Relaxed structures: Ccce AuSn4(010) on Im-3m Mo(100)

1 cell of AuSn4(010) on 4 of Mo(100), with [100] along [001]; the film is strained by −3.4% and −3.6% in the plane and +4.1% along its normal. The learned potential PET-MAD placed the film on the substrate, for up to three pairs of terminations. DFT then relaxed up to 6 Å on each side of the interface, with the rest of the substrate held and the rest of the film rigid, and the same atoms of each slab alone.

The interface (4 Au, 32 Mo and 16 Sn atoms), relaxed in r2SCAN+rVV10:
52
Lattice="6.2976 0 0 0 6.2976 0 0 0 38.4" pbc="T T F"
Mo 1.584 1.579 7.694
Mo 4.733 1.579 7.694
Mo 1.584 4.728 7.694
Mo 4.733 4.728 7.694
Mo 0.003 0 9.047
Mo 3.152 0 9.047
Mo 0.003 3.149 9.047
Mo 3.152 3.149 9.047
Mo 1.577 1.576 10.707
Mo 4.725 1.576 10.707
Mo 1.577 4.724 10.707
Mo 4.725 4.724 10.707
Mo 0 0 12.24
Mo 3.149 0 12.24
Mo 0 3.149 12.24
Mo 3.149 3.149 12.24
Mo 1.575 1.586 13.859
Mo 4.724 1.586 13.867
Mo 1.577 4.735 13.858
Mo 4.725 4.735 13.861
Mo 0.003 0.016 15.366
Mo 3.147 0.014 15.368
Mo 0.003 3.168 15.366
Mo 3.149 3.169 15.366
Mo 1.577 1.601 16.992
Mo 4.73 1.605 17.006
Mo 1.575 4.75 16.985
Mo 4.729 4.754 17.001
Mo 0.009 0.023 18.442
Mo 3.152 0.043 18.444
Mo 0.031 3.193 18.442
Mo 3.128 3.178 18.44
Sn 4.629 4.745 20.233
Sn 1.595 1.594 20.288
Sn 4.747 1.629 20.299
Au 1.581 4.826 20.302
Sn 6.152 4.88 22.704
Sn 1.598 2.451 23.091
Sn 4.979 1.526 23.241
Sn 3.783 4.079 24.49
Sn 1.667 6.215 24.708
Au 2.526 2.194 26.087
Au 5.673 5.342 26.078
Sn 3.614 0.111 27.709
Sn 1.435 4.279 27.715
Sn 0.457 1.138 27.766
Sn 4.595 3.249 27.761
Sn 1.55 0.889 30.532
Sn 3.505 3.516 30.526
Sn 4.326 0.013 30.585
Sn 0.727 4.384 30.592
Au 5.673 2.2 31.224

The strained slab of Ccce AuSn4(010) alone (4 Au and 16 Sn atoms), relaxed in r2SCAN+rVV10:
20
Lattice="6.2976 0 0 0 6.2976 0 0 0 24" pbc="T T F"
Sn 5.478 3.227 6.559
Sn 0.942 5.338 7.832
Sn 4.199 0.732 7.866
Sn 1.511 2.084 7.932
Au 3.493 4.287 8.129
Sn 4.705 4.079 10.639
Sn 0.548 2.022 10.745
Sn 1.565 5.157 10.726
Sn 3.688 0.919 10.758
Au 5.773 6.202 12.348
Au 2.627 3.054 12.356
Sn 3.715 0.971 13.979
Sn 0.557 1.998 14.036
Sn 4.696 4.109 14.03
Sn 1.536 5.139 13.985
Sn 1.651 1.749 16.802
Sn 3.606 4.376 16.796
Sn 4.427 0.873 16.855
Sn 0.827 5.244 16.862
Au 5.774 3.06 17.494
